Relaxed point defects in SeGa2O6 (P42/mnm)

Each is one defect in a periodic cell, named by the atoms that it adds and removes. Nearby atoms may have rearranged, and its site needn't be the most stable one. Unless it was free, the lattice is the bulk crystal's, which may come from another functional.

One O vacancy (Ga20O59Se10, charge +2), loosely relaxed in r2SCAN+rVV10:
89
Lattice="4.4469 0 8.6894 4.4469 -8.8938 0 8.8938 4.4469 0" pbc="T T T"
O 3.136 -5.699 0.006
Se 4.471 -4.477 0.003
O 5.765 -3.214 0.002
O 10.237 -3.174 0.006
O 7.573 -1.286 0
Se 8.859 -0.009 -0.001
O 5.279 -5.411 1.332
O 8.068 -3.603 1.345
O 12.595 -3.57 1.281
O 9.701 -0.842 1.347
O 3.463 0.789 1.326
O 8.024 0.835 1.345
O 9.768 3.667 1.278
O 9.725 -5.283 1.354
O 3.664 -3.645 1.362
Ga 2.245 -2.288 1.431
Ga 6.656 -2.214 1.442
Ga 11.124 -2.172 1.441
O 5.256 -0.81 1.354
Ga 6.851 -6.506 1.543
Ga 6.576 2.136 1.452
O 11.959 -5.842 2.93
Ga 4.473 -4.474 2.926
Ga 8.936 -4.379 2.921
Ga 13.376 -4.425 2.902
Ga 4.405 -0.021 2.921
Ga 8.888 -0.005 2.905
O 5.888 -7.467 2.971
O 5.838 -3.083 2.99
O 10.33 -3.062 2.972
O 3.057 -1.403 2.967
O 7.49 -1.384 2.993
O 11.961 -1.366 2.991
O 5.782 1.381 3.004
O 10.26 1.393 2.976
O 7.583 -5.781 3.077
O 9.881 -5.361 4.336
O 12.448 -3.474 4.321
Se 6.667 -2.23 4.348
Se 11.132 -2.213 4.346
O 9.817 -0.963 4.34
O 7.928 0.931 4.32
O 12.389 0.938 4.342
Se 6.683 2.236 4.308
Se 11.119 2.226 4.33
O 9.87 3.544 4.319
O 7.96 -7.961 4.367
Se 6.692 -6.66 4.379
O 5.404 -5.39 4.37
O 7.977 -3.484 4.363
O 5.371 -0.947 4.352
O 12.037 -5.79 5.61
O 7.539 -5.838 5.723
O 5.824 -3.069 5.707
O 10.312 -3.086 5.7
O 14.765 -3.056 5.731
O 7.474 -1.38 5.713
O 11.949 -1.377 5.701
O 5.868 1.437 5.718
O 10.223 1.381 5.658
O 11.946 3.053 5.723
Ga 8.927 -4.469 5.774
Ga 13.387 -4.397 5.758
Ga 4.488 0.017 5.781
Ga 8.848 -0.019 5.759
Ga 13.321 0.013 5.783
Ga 11.293 -6.511 7.141
Ga 11.021 2.138 7.203
O 14.178 -5.28 7.33
O 8.112 -3.644 7.33
O 12.522 -3.603 7.339
Ga 6.694 -2.286 7.251
Ga 11.106 -2.216 7.251
Ga 15.565 -2.172 7.27
O 9.698 -0.814 7.326
O 14.146 -0.837 7.341
O 12.469 0.839 7.342
O 8.148 -8.015 7.405
O 9.728 -5.41 7.365
O 5.322 -0.782 7.402
O 7.907 0.786 7.357
O 12.065 -5.743 8.685
Se 13.382 -4.407 8.687
O 7.631 -1.368 8.687
Se 8.833 -0.033 8.686
O 10.064 1.299 8.678
O 14.603 1.29 8.687
O 11.952 3.077 8.68
Se 13.152 4.245 8.685

One O vacancy (Ga20O59Se10, charge +1, atomic moments summing to 0.8 μB), loosely relaxed in r2SCAN+rVV10:
89
Lattice="4.4469 0 8.6894 4.4469 -8.8938 0 8.8938 4.4469 0" pbc="T T T"
O 3.136 -5.706 0.004
Se 4.453 -4.474 0.001
O 5.761 -3.215 0.001
O 10.215 -3.167 0.005
O 7.576 -1.284 0
Se 8.884 -0.013 0
O 10.189 1.255 0
O 5.267 -5.404 1.331
O 8.064 -3.606 1.345
O 3.47 0.799 1.327
O 8.045 0.832 1.345
O 9.722 -5.287 1.351
O 3.656 -3.632 1.36
O 12.509 -3.582 1.389
Ga 2.221 -2.26 1.445
Ga 6.658 -2.214 1.438
O 9.709 -0.862 1.351
O 5.254 -0.813 1.352
Ga 6.636 2.181 1.434
O 9.744 3.57 1.389
Ga 6.834 -6.51 1.535
Ga 11.141 -2.203 1.452
Ga 4.46 -4.462 2.926
Ga 8.936 -4.389 2.918
Ga 13.367 -4.432 2.903
Ga 4.41 -0.014 2.916
Ga 8.896 -0.014 2.907
O 5.884 -7.466 2.967
O 11.953 -5.841 2.958
O 5.843 -3.083 2.981
O 10.305 -3.049 2.994
O 3.073 -1.416 2.988
O 7.497 -1.387 2.985
O 11.943 -1.35 3.007
O 5.796 1.382 2.981
O 10.282 1.362 3
O 7.57 -5.772 3.062
O 9.865 -5.369 4.338
O 7.982 -3.485 4.349
O 12.437 -3.473 4.333
Se 6.673 -2.23 4.343
O 5.384 -0.944 4.338
O 7.936 0.931 4.322
Se 6.675 2.229 4.305
Se 11.119 2.218 4.343
O 9.863 3.532 4.33
O 7.964 -7.947 4.351
Se 6.685 -6.657 4.367
O 5.391 -5.392 4.354
Se 11.127 -2.212 4.354
O 9.814 -0.96 4.355
O 12.401 0.934 4.357
O 12.025 -5.789 5.614
O 7.515 -5.815 5.703
O 5.845 -3.088 5.689
O 10.305 -3.084 5.711
O 14.745 -3.045 5.706
O 7.497 -1.391 5.697
O 11.945 -1.375 5.71
O 5.866 1.429 5.708
O 10.241 1.383 5.692
O 11.947 3.051 5.704
Ga 8.915 -4.462 5.771
Ga 13.383 -4.403 5.757
Ga 4.473 0.004 5.776
Ga 8.856 -0.006 5.765
Ga 13.334 0.003 5.786
Ga 11.275 -6.515 7.14
Ga 6.67 -2.258 7.243
Ga 11.08 2.187 7.231
O 8.06 -8.033 7.295
O 14.172 -5.282 7.332
O 8.103 -3.631 7.329
O 12.517 -3.606 7.337
Ga 11.106 -2.216 7.256
Ga 15.583 -2.206 7.257
O 5.297 -0.876 7.294
O 14.154 -0.858 7.338
O 9.696 -0.815 7.332
O 12.491 0.838 7.347
O 9.715 -5.407 7.359
O 7.913 0.796 7.355
O 12.051 -5.741 8.681
Se 13.384 -4.405 8.687
O 7.618 -1.344 8.688
Se 8.839 -0.021 8.686
O 10.087 1.306 8.681
O 12.009 3.14 8.683
Se 13.264 4.352 8.685

One Ga vacancy (Ga19O60Se10, charge -3), loosely relaxed in r2SCAN+rVV10:
89
Lattice="4.4469 0 8.6894 4.4469 -8.8938 0 8.8938 4.4469 0" pbc="T T T"
Se 4.46 0.01 0.009
Se 8.908 -0.015 0.002
O 5.74 1.289 0.023
O 10.192 1.26 0.003
Se 13.344 -4.44 0.104
O 9.732 -5.279 1.32
O 3.597 -3.583 1.341
O 8.044 -3.614 1.324
O 12.491 -3.598 1.31
O 9.736 -0.87 1.341
O 9.743 3.609 1.314
O 5.267 -5.268 1.353
Ga 11.16 -2.287 1.434
Ga 6.674 -2.227 1.433
O 5.296 -0.837 1.36
O 3.608 0.833 1.355
O 8.066 0.813 1.359
Ga 6.612 -6.713 1.464
Ga 2.174 -2.158 1.453
Ga 6.731 2.275 1.473
Ga 8.906 -4.452 2.884
Ga 4.407 -4.443 2.911
Ga 4.434 0 2.925
Ga 8.93 -0.003 2.917
O 5.839 -7.503 3.036
O 7.522 -5.809 2.966
O 11.952 -5.842 3.043
O 5.821 -3.054 2.985
O 10.217 -3.026 2.971
O 3.121 -1.423 2.989
O 7.514 -1.39 2.987
O 11.903 -1.343 2.974
O 10.331 1.34 2.985
O 5.818 1.36 2.975
Se 6.646 -6.688 4.306
O 5.376 -5.353 4.342
O 9.803 -5.382 4.346
O 7.931 -3.513 4.333
O 12.326 -3.453 4.314
Se 11.13 -2.252 4.341
Se 6.669 -2.223 4.347
Se 6.691 2.236 4.312
O 9.905 3.445 4.324
O 7.98 -7.957 4.365
O 9.819 -0.952 4.354
O 5.409 -0.934 4.358
O 7.966 0.903 4.352
O 12.418 0.945 4.357
Se 11.106 2.247 4.359
Ga 13.336 -4.452 5.581
O 7.486 -5.829 5.686
O 11.958 -5.831 5.69
O 5.835 -3.063 5.707
O 14.708 -3.061 5.682
O 10.217 -3.036 5.719
O 7.52 -1.396 5.707
O 11.921 -1.35 5.721
O 10.321 1.338 5.734
O 5.848 1.391 5.691
O 12.013 3.029 5.73
Ga 8.876 -4.449 5.768
Ga 4.454 0.006 5.816
Ga 8.916 -0.004 5.782
Ga 13.327 -0.006 5.778
Ga 11.118 -6.663 7.246
Ga 15.575 -2.257 7.234
Ga 11.119 -2.241 7.242
O 8.063 -8.052 7.334
O 9.717 -5.274 7.331
O 14.158 -5.292 7.283
O 8.041 -3.596 7.329
O 12.486 -3.631 7.279
Ga 6.647 -2.196 7.267
O 14.183 -0.85 7.327
O 5.299 -0.822 7.34
O 8.07 0.841 7.335
Ga 11.115 2.236 7.265
O 9.746 -0.832 7.351
O 12.511 0.828 7.352
Se 13.329 -4.458 8.634
O 10.196 -7.578 8.678
O 7.587 -5.706 8.674
O 12.044 -5.736 8.687
Se 8.87 -4.437 8.688
O 10.172 -3.158 8.685
O 14.593 -3.157 8.657
O 7.641 -1.29 8.687
O 12.059 -1.3 8.683
O 12.045 3.14 8.684

One Ga vacancy (Ga19O60Se10, charge -2, atomic moments summing to 0.9 μB), loosely relaxed in r2SCAN+rVV10:
89
Lattice="4.4469 0 8.6894 4.4469 -8.8938 0 8.8938 4.4469 0" pbc="T T T"
Se 4.459 0.009 0.007
Se 8.905 -0.013 0.002
O 5.739 1.288 0.023
O 10.191 1.263 0.004
O 7.597 3.148 0
Se 13.342 -4.443 0.088
O 9.731 -5.282 1.325
O 3.601 -3.586 1.34
O 8.049 -3.611 1.325
O 12.493 -3.604 1.314
O 9.734 -0.867 1.342
O 9.731 3.602 1.317
O 5.268 -5.276 1.353
Ga 11.156 -2.276 1.433
Ga 2.182 -2.165 1.45
Ga 6.674 -2.227 1.433
O 5.292 -0.839 1.357
O 3.609 0.835 1.356
O 8.064 0.822 1.359
Ga 6.619 -6.71 1.463
Ga 6.722 2.271 1.474
Ga 4.415 -4.439 2.906
Ga 8.901 -4.449 2.885
Ga 4.442 -0.004 2.92
Ga 8.922 -0.006 2.913
O 5.833 -7.515 3.043
O 7.516 -5.814 2.97
O 5.824 -3.056 2.986
O 10.229 -3.032 2.975
O 3.113 -1.419 2.99
O 7.51 -1.387 2.987
O 11.907 -1.344 2.978
O 10.326 1.343 2.987
O 5.822 1.364 2.979
O 11.954 -5.829 3.051
Se 6.652 -6.684 4.315
O 5.377 -5.363 4.339
O 9.802 -5.387 4.343
O 7.937 -3.511 4.333
O 12.337 -3.45 4.304
Se 6.67 -2.223 4.345
Se 11.124 -2.242 4.341
O 7.964 0.912 4.349
Se 6.685 2.234 4.321
O 9.898 3.446 4.313
O 7.978 -7.955 4.358
O 9.819 -0.951 4.353
O 5.404 -0.937 4.358
O 12.418 0.944 4.355
Se 11.111 2.238 4.356
Ga 13.337 -4.452 5.594
O 7.488 -5.829 5.688
O 11.957 -5.824 5.689
O 5.838 -3.066 5.704
O 14.711 -3.067 5.682
O 10.231 -3.043 5.713
O 7.516 -1.393 5.704
O 11.928 -1.355 5.715
O 10.315 1.342 5.726
O 5.846 1.39 5.694
O 11.998 3.037 5.725
Ga 8.877 -4.446 5.769
Ga 4.456 0.004 5.812
Ga 8.908 -0.004 5.784
Ga 13.331 -0.003 5.78
Ga 11.121 -6.659 7.247
Ga 15.573 -2.253 7.237
Ga 11.119 -2.24 7.245
O 8.064 -8.051 7.333
O 9.717 -5.28 7.33
O 14.161 -5.291 7.288
O 8.045 -3.597 7.33
O 12.493 -3.625 7.283
Ga 6.653 -2.202 7.264
O 5.294 -0.829 7.341
O 9.743 -0.834 7.348
O 14.182 -0.847 7.328
O 8.068 0.845 7.336
Ga 11.109 2.231 7.264
O 12.512 0.836 7.351
Se 13.329 -4.457 8.638
O 10.193 -7.589 8.684
O 7.59 -5.709 8.675
O 12.045 -5.734 8.687
Se 8.874 -4.439 8.687
O 10.176 -3.164 8.685
O 14.602 -3.161 8.662
O 7.633 -1.285 8.687
O 12.056 -1.294 8.683

One Se vacancy (Ga20O60Se9, charge -6), loosely relaxed in r2SCAN+rVV10:
89
Lattice="4.4469 0 8.6894 4.4469 -8.8938 0 8.8938 4.4469 0" pbc="T T T"
O 5.799 -7.466 -0.001
O 3.26 -1.335 0.008
Se 4.438 -0.017 0.022
Se 8.935 -0.023 0.001
O 5.7 1.23 0.01
O 10.22 1.185 0.003
Ga 6.613 -6.72 1.383
O 9.72 -5.265 1.368
O 5.27 -5.2 1.365
O 8.03 -3.587 1.367
O 3.585 -3.546 1.366
Ga 11.18 -2.293 1.435
Ga 6.674 -2.218 1.436
O 5.311 -0.858 1.401
O 9.756 -0.901 1.368
O 3.625 0.813 1.399
O 8.073 0.759 1.377
Ga 6.74 2.278 1.397
O 12.394 -3.542 1.453
Ga 2.177 -2.152 1.461
O 9.827 3.513 1.459
Ga 13.345 -4.448 2.646
O 7.496 -5.831 2.934
Ga 8.882 -4.451 2.886
Ga 4.405 -4.405 2.908
Ga 8.939 -0.025 2.92
O 5.827 -7.501 2.994
O 11.958 -5.842 3.024
O 5.823 -3.045 2.983
O 10.19 -2.998 3.034
O 7.528 -1.386 2.985
O 11.9 -1.315 3.028
Ga 4.462 0.001 2.961
O 5.847 1.381 2.96
O 3.148 -1.443 3.059
O 10.348 1.31 3.053
Se 6.666 -6.682 4.307
O 5.361 -5.37 4.288
O 9.803 -5.366 4.336
O 7.943 -3.522 4.302
O 12.358 -3.519 4.314
Se 6.669 -2.213 4.347
Se 11.121 -2.235 4.338
O 7.987 0.919 4.349
Se 6.672 2.223 4.342
O 9.832 3.489 4.333
O 7.959 -7.937 4.353
O 5.432 -0.929 4.372
O 9.846 -0.927 4.383
O 12.429 0.922 4.397
Se 11.123 2.233 4.379
O 7.442 -5.758 5.632
O 14.641 -3.006 5.627
O 11.942 -5.829 5.725
Ga 13.328 -4.449 5.724
O 5.888 -3.132 5.658
O 10.262 -3.062 5.7
O 7.6 -1.451 5.651
O 11.967 -1.403 5.702
O 5.832 1.394 5.661
O 11.965 3.051 5.692
Ga 8.851 -4.423 5.765
Ga 8.908 0.002 5.799
Ga 13.385 -0.044 5.777
O 10.295 1.382 5.753
Ga 4.444 0 6.04
O 7.961 -7.962 7.226
Ga 15.612 -2.295 7.225
Ga 6.609 -2.155 7.25
O 5.402 -0.899 7.233
Ga 11.05 -6.727 7.288
O 14.164 -5.262 7.286
O 9.716 -5.207 7.308
O 12.479 -3.589 7.284
O 8.034 -3.547 7.317
Ga 11.116 -2.23 7.25
O 9.76 -0.861 7.318
O 14.204 -0.903 7.319
O 8.069 0.817 7.317
O 12.52 0.752 7.32
Ga 11.176 2.272 7.302
O 12.09 -5.678 8.675
O 7.569 -5.632 8.681
Se 8.855 -4.425 8.684
Se 13.352 -4.431 8.664
O 10.166 -3.137 8.687
O 14.531 -3.114 8.678
O 12.071 -1.311 8.687
O 11.99 3.019 8.686

One Se vacancy (Ga20O60Se9, charge -5, atomic moments summing to 0.8 μB), loosely relaxed in r2SCAN+rVV10:
89
Lattice="4.4469 0 8.6894 4.4469 -8.8938 0 8.8938 4.4469 0" pbc="T T T"
O 3.253 -1.33 0.007
Se 4.442 -0.015 0.02
Se 8.937 -0.024 0.001
O 5.703 1.24 0.009
O 10.222 1.192 0.004
O 7.557 3.066 0.001
Ga 6.618 -6.716 1.385
O 9.725 -5.267 1.36
O 5.269 -5.22 1.356
O 3.591 -3.552 1.366
O 8.031 -3.595 1.361
O 12.414 -3.548 1.428
Ga 11.177 -2.29 1.435
Ga 6.674 -2.218 1.435
O 9.751 -0.895 1.367
O 5.31 -0.85 1.393
O 3.62 0.816 1.388
O 8.075 0.775 1.369
Ga 6.731 2.267 1.4
O 9.811 3.524 1.436
Ga 2.177 -2.156 1.46
Ga 13.345 -4.448 2.669
O 7.499 -5.834 2.937
Ga 8.884 -4.452 2.888
Ga 4.411 -4.411 2.908
Ga 8.934 -0.023 2.919
O 5.829 -7.503 2.99
O 11.957 -5.843 3.019
O 5.823 -3.045 2.983
O 10.201 -3.006 3.027
O 7.525 -1.386 2.985
O 11.908 -1.325 3.023
Ga 4.458 0.002 2.958
O 10.339 1.319 3.047
O 5.845 1.383 2.965
O 3.137 -1.435 3.051
Se 6.669 -6.681 4.31
O 5.367 -5.373 4.293
O 9.81 -5.37 4.338
O 7.944 -3.521 4.306
O 12.364 -3.52 4.313
Se 6.668 -2.213 4.347
Se 11.122 -2.235 4.339
O 7.98 0.922 4.348
Se 6.672 2.223 4.343
O 9.832 3.492 4.33
O 7.958 -7.94 4.355
O 5.426 -0.928 4.372
O 9.846 -0.928 4.38
O 12.424 0.924 4.392
Se 11.121 2.232 4.376
O 7.451 -5.767 5.639
O 14.653 -3.013 5.635
O 11.946 -5.831 5.721
Ga 13.332 -4.45 5.727
O 5.881 -3.123 5.663
O 10.265 -3.062 5.701
O 7.589 -1.442 5.658
O 11.967 -1.404 5.703
O 5.833 1.395 5.667
O 10.291 1.385 5.748
O 11.961 3.054 5.696
Ga 8.856 -4.425 5.766
Ga 8.905 0.005 5.798
Ga 13.379 -0.038 5.778
Ga 4.445 0 6.015
O 7.978 -7.973 7.249
Ga 15.614 -2.293 7.226
Ga 11.058 -6.716 7.285
O 14.169 -5.264 7.297
O 9.715 -5.223 7.317
O 8.039 -3.553 7.318
O 12.48 -3.598 7.292
Ga 6.612 -2.158 7.25
Ga 11.116 -2.23 7.251
O 5.378 -0.897 7.257
O 9.759 -0.853 7.324
O 14.199 -0.896 7.319
O 8.065 0.819 7.325
O 12.521 0.772 7.329
Ga 11.172 2.268 7.301
O 10.232 -7.515 8.684
O 12.086 -5.688 8.676
O 7.567 -5.64 8.68
Se 8.853 -4.424 8.685
Se 13.347 -4.433 8.666
O 10.166 -3.14 8.688
O 14.537 -3.119 8.679
O 12.07 -1.308 8.687

One interstitial Ga atom (Ga21O60Se10, charge +3), loosely relaxed in r2SCAN+rVV10:
91
Lattice="4.4469 0 8.6894 4.4469 -8.8938 0 8.8938 4.4469 0" pbc="T T T"
O 7.687 -5.725 0.004
O 7.58 3.092 0.005
O 3.342 -5.866 0.077
O 5.53 1.38 0.081
O 3.538 -3.626 1.336
O 8.067 -3.596 1.334
O 5.328 -0.854 1.328
O 9.755 -0.778 1.345
O 3.448 0.583 1.347
O 8.004 0.744 1.349
O 9.692 3.562 1.332
O 9.733 -5.285 1.39
O 5.419 -5.064 1.352
O 12.471 -3.647 1.382
Ga 2.167 -2.265 1.439
Ga 6.699 -2.213 1.43
Ga 10.992 -2.171 1.44
Ga 4.972 -6.789 1.508
Ga 8.333 -6.586 1.515
Ga 6.766 2.137 1.461
Ga 4.416 -4.304 2.936
O 12.091 -1.457 2.916
Ga 4.454 -0.174 2.923
Ga 8.882 -0.018 2.926
O 5.661 1.43 2.931
O 5.764 -7.553 2.993
O 7.55 -5.815 3
Ga 13.32 -4.631 2.961
Ga 8.885 -4.298 2.97
O 5.802 -2.991 2.994
O 10.258 -3 2.988
O 3.069 -1.493 3
O 7.563 -1.441 3.003
O 10.19 1.411 3.011
O 7.502 2.962 3.01
O 7.876 -8.02 4.287
Se 6.654 -6.686 4.334
O 5.438 -5.353 4.3
O 9.871 -5.331 4.336
O 12.346 -3.589 4.322
O 9.927 -0.893 4.333
O 7.815 0.856 4.335
Se 11.054 -6.688 4.388
O 7.9 -3.546 4.384
Se 6.676 -2.221 4.359
Se 11.148 -2.233 4.351
O 5.441 -0.892 4.367
O 12.31 0.853 4.374
Se 11.087 2.184 4.369
O 9.869 3.516 4.374
O 10.173 -7.465 5.731
O 7.557 -5.89 5.685
O 11.965 -5.897 5.716
O 5.78 -3.042 5.678
O 10.254 -3.028 5.686
O 14.686 -3.029 5.686
O 12.034 -1.451 5.683
O 7.54 -1.439 5.712
Ga 4.385 -0.007 5.745
O 10.188 1.401 5.713
O 11.962 2.985 5.701
Ga 8.915 -4.482 5.787
Ga 13.324 -4.449 5.761
Ga 8.849 -0.005 5.759
Ga 13.36 -0.03 5.779
Ga 6.633 -2.279 7.232
Ga 11.119 -2.198 7.226
Ga 15.604 -2.223 7.234
O 7.971 -8.163 7.324
Ga 11.106 -6.686 7.312
O 14.218 -5.216 7.324
O 7.979 -3.695 7.323
O 12.462 -3.613 7.313
O 5.282 -0.868 7.3
O 9.782 -0.785 7.313
O 14.246 -0.809 7.341
O 12.428 0.774 7.334
Ga 11.05 2.181 7.257
O 9.797 -5.222 7.37
O 7.967 0.748 7.359
Se 13.347 -4.354 8.619
Se 13.305 4.316 8.614
O 10.069 -7.652 8.686
Se 8.903 -4.35 8.667
O 10.111 -3.057 8.66
O 14.619 -3.127 8.684
O 7.646 -1.42 8.659
O 12.118 -1.35 8.67
Se 8.857 -0.128 8.655
Se 13.326 -0.015 8.664
O 14.539 1.317 8.677

One interstitial Ga atom (Ga21O60Se10, charge +1), loosely relaxed in r2SCAN+rVV10:
91
Lattice="4.4469 0 8.6894 4.4469 -8.8938 0 8.8938 4.4469 0" pbc="T T T"
O 3.095 -5.674 0.003
Se 4.402 -4.44 0.001
O 5.772 -3.24 0.001
O 10.287 -3.201 0.003
O 2.996 -1.449 0
O 7.468 -1.219 0
Se 8.885 -0.065 0.003
O 10.197 1.159 0.001
O 9.628 -5.342 1.286
O 5.195 -5.312 1.363
O 3.615 -3.581 1.366
O 8.129 -3.504 1.353
O 12.58 -3.524 1.357
O 9.658 -0.954 1.352
O 8.155 0.845 1.372
Ga 6.869 2.25 1.434
O 9.713 3.596 1.355
Ga 6.52 -6.66 1.523
Ga 2.106 -2.321 1.482
Ga 6.67 -2.271 1.469
Ga 11.155 -2.199 1.464
O 5.142 -1.122 1.481
O 3.584 1.085 1.507
Ga 8.857 -4.456 2.922
Ga 4.425 -4.427 2.935
Ga 13.341 -4.433 2.915
Ga 8.885 -0.059 2.931
Ga 4.377 0.082 2.908
O 5.882 1.375 2.928
O 7.371 -5.715 3.03
O 11.911 -5.739 2.972
O 5.892 -3.155 3.017
O 10.31 -3.108 2.977
O 2.965 -1.351 2.988
O 7.441 -1.347 2.988
O 11.884 -1.322 3.014
O 10.281 1.306 3.032
O 5.816 -7.536 3.055
Se 11.088 -6.65 4.297
O 9.733 -5.443 4.303
O 8.007 -3.421 4.35
O 12.45 -3.438 4.338
Se 6.643 -2.21 4.34
Se 11.093 -2.237 4.348
O 5.298 -0.982 4.308
O 7.977 1.018 4.302
O 7.968 -7.872 4.36
Se 6.638 -6.65 4.372
O 5.279 -5.454 4.367
O 9.745 -1.005 4.377
O 12.433 0.999 4.358
Se 11.101 2.219 4.352
O 9.759 3.444 4.354
O 11.828 -5.722 5.637
O 5.81 1.365 5.612
O 7.439 -5.759 5.7
O 10.341 -3.169 5.674
O 5.828 -3.125 5.664
O 14.757 -3.105 5.726
O 11.878 -1.353 5.699
O 7.403 -1.333 5.701
O 10.335 1.364 5.73
O 11.919 3.141 5.682
Ga 13.321 -4.463 5.754
Ga 8.869 -4.424 5.759
Ga 4.448 0.007 5.754
Ga 13.313 -0.048 5.777
Ga 8.827 0.078 5.769
Ga 10.967 -6.662 7.148
Ga 6.556 -2.318 7.209
Ga 11.118 -2.275 7.22
Ga 15.601 -2.203 7.238
O 9.588 -1.129 7.202
O 8.033 1.088 7.167
Ga 11.31 2.259 7.229
O 8.133 -7.974 7.319
O 9.642 -5.312 7.324
O 8.061 -3.578 7.328
O 12.577 -3.507 7.329
O 14.101 -0.952 7.346
O 5.265 -0.851 7.323
O 12.596 0.85 7.321
O 14.08 -5.339 7.385
Se 8.93 -8.847 8.681
O 10.241 -7.635 8.682
O 11.944 -5.629 8.68
Se 13.383 -4.273 8.686
Se 8.879 -0.54 8.685
O 10.505 1.375 8.677
Ga 8.802 1.929 8.684
O 12.069 3.305 8.68

One interstitial Ga atom (Ga21O60Se10, charge +2, atomic moments summing to 0.9 μB), loosely relaxed in r2SCAN+rVV10:
91
Lattice="4.4469 0 8.6894 4.4469 -8.8938 0 8.8938 4.4469 0" pbc="T T T"
O 3.096 -5.657 0.001
Se 4.398 -4.42 0.001
O 10.3 -3.179 0
O 10.206 1.166 -0.001
O 9.613 -5.337 1.269
O 5.179 -5.299 1.362
O 3.616 -3.549 1.359
O 8.128 -3.489 1.357
O 12.567 -3.541 1.356
O 5.145 -1.044 1.423
O 9.673 -0.952 1.35
O 8.163 0.834 1.367
O 3.619 0.995 1.414
Ga 6.877 2.214 1.449
O 9.689 3.575 1.358
Ga 6.489 -6.66 1.495
Ga 2.097 -2.32 1.486
Ga 6.66 -2.248 1.455
Ga 11.175 -2.185 1.469
Ga 8.868 -4.462 2.928
Ga 4.415 -4.409 2.929
Ga 13.334 -4.442 2.919
Ga 8.891 -0.065 2.924
Ga 4.393 0.05 2.927
O 5.867 1.375 2.938
O 5.83 -7.556 3.03
O 7.415 -5.773 2.985
O 11.914 -5.76 2.987
O 5.871 -3.125 2.995
O 10.313 -3.105 2.978
O 2.972 -1.358 2.985
O 7.437 -1.34 2.981
O 11.898 -1.329 3.021
O 10.276 1.309 3.038
Se 11.091 -6.662 4.316
O 5.308 -5.451 4.339
O 9.759 -5.435 4.324
O 12.439 -3.457 4.349
O 7.994 -3.437 4.334
Se 6.645 -2.212 4.332
O 5.305 -0.982 4.318
O 7.97 0.999 4.313
O 7.974 -7.889 4.35
Se 6.646 -6.664 4.356
Se 11.096 -2.238 4.351
O 9.751 -1.005 4.371
O 12.427 0.993 4.363
Se 11.099 2.217 4.356
O 9.764 3.445 4.356
O 5.818 1.348 5.641
O 7.458 -5.767 5.677
O 11.863 -5.776 5.685
O 5.831 -3.128 5.652
O 10.322 -3.138 5.692
O 14.763 -3.103 5.718
O 11.883 -1.351 5.7
O 7.415 -1.346 5.702
Ga 8.84 0.056 5.749
O 10.319 1.364 5.739
O 11.914 3.13 5.688
Ga 13.326 -4.467 5.754
Ga 8.865 -4.41 5.763
Ga 13.333 -0.065 5.765
Ga 4.438 0.001 5.763
Ga 10.934 -6.663 7.181
Ga 6.546 -2.32 7.201
Ga 11.108 -2.248 7.23
Ga 15.625 -2.183 7.225
Ga 11.327 2.215 7.226
O 8.119 -7.988 7.328
O 9.625 -5.301 7.325
O 8.064 -3.549 7.331
O 12.575 -3.49 7.326
O 9.59 -1.046 7.258
O 14.12 -0.951 7.339
O 5.241 -0.872 7.326
O 12.609 0.834 7.317
O 8.062 0.999 7.26
O 14.062 -5.337 7.409
Se 8.906 -8.873 8.686
O 10.23 -7.664 8.685
O 11.883 -5.646 8.683
Se 13.39 -4.204 8.685
O 10.221 -3.225 8.688
O 7.415 -1.385 8.688
O 11.936 -1.221 8.687
Se 8.803 -0.453 8.685
Se 13.35 -0.071 8.688
O 10.479 1.324 8.682
Ga 8.85 2.076 8.682
O 12.038 3.276 8.685

One interstitial Se atom (Ga20O60Se11, charge +6), loosely relaxed in r2SCAN+rVV10:
91
Lattice="4.4469 0 8.6894 4.4469 -8.8938 0 8.8938 4.4469 0" pbc="T T T"
O 3.079 -5.593 0.02
O 10.258 -3.172 0.045
O 7.52 -1.25 0.014
O 7.522 3.188 0.004
O 5.892 -7.831 0.122
O 2.968 -1.078 0.15
O 12.504 -3.605 1.288
O 5.275 -0.834 1.282
O 8.07 0.9 1.34
O 5.16 -5.361 1.355
O 9.706 -5.336 1.357
O 8.1 -3.63 1.375
O 3.763 -3.516 1.355
Ga 6.688 -2.298 1.434
O 9.675 -0.817 1.359
Se 2.213 0.012 1.428
O 3.651 1.015 1.355
O 9.672 3.443 1.358
Ga 6.796 -6.108 1.492
Ga 2.139 -2.747 1.467
Ga 11.109 -2.129 1.454
Ga 6.662 2.227 1.484
O 5.937 -7.76 2.593
O 2.954 -1.112 2.61
Ga 4.449 -4.443 2.936
Ga 9.021 -4.388 2.939
Ga 4.668 -0.046 2.939
Ga 8.774 -0.042 2.905
O 11.907 -5.801 3.003
Ga 13.107 -4.376 2.954
O 5.886 -3.168 2.994
O 10.426 -3.101 2.992
O 7.368 -1.343 2.986
O 11.901 -1.267 3.003
O 5.874 1.368 3.01
O 7.529 -5.745 3.116
O 10.253 1.334 3.077
O 8.005 -7.899 4.309
O 5.354 -5.559 4.308
O 8.056 -3.422 4.348
Se 6.667 -2.29 4.343
O 9.719 -1.018 4.324
O 7.972 0.979 4.346
O 12.414 1.127 4.291
O 9.799 3.501 4.297
Se 11.124 -6.658 4.384
O 9.81 -5.429 4.379
O 12.538 -3.349 4.379
Se 11.116 -2.16 4.355
O 5.259 -1.078 4.359
Se 6.804 -6.591 4.5
Se 10.979 2.186 4.455
O 11.969 -5.783 5.693
O 5.863 -3.196 5.665
O 10.386 -3.093 5.695
O 14.858 -3.097 5.725
O 7.375 -1.366 5.726
O 11.871 -1.257 5.685
Ga 8.811 -0.073 5.733
Ga 4.448 0.012 5.742
O 5.887 1.347 5.738
O 10.239 1.327 5.741
O 11.849 3.132 5.688
O 7.521 -5.726 5.782
Ga 8.959 -4.383 5.799
Ga 13.384 -4.413 5.789
Ga 13.301 0.005 5.77
Ga 11.188 -6.63 7.233
Ga 6.567 -2.29 7.216
Ga 11.189 -2.273 7.245
Ga 11.114 2.232 7.241
O 8.093 -7.934 7.321
O 14.2 -5.284 7.341
O 12.623 -3.536 7.339
Ga 15.512 -2.134 7.315
O 9.675 -0.969 7.31
O 5.155 -0.883 7.331
O 14.066 -0.886 7.329
O 8.137 0.844 7.342
O 12.492 0.875 7.326
O 9.683 -5.371 7.36
O 8.135 -3.484 7.362
O 12.073 -5.665 8.627
Se 17.575 -4.465 8.582
Se 9.099 0.015 8.57
O 14.618 1.212 8.629
Se 8.913 -4.432 8.657
Se 13.425 -4.401 8.683
O 10.285 -3.271 8.687
Se 13.253 -0.031 8.671
O 10.247 1.265 8.681
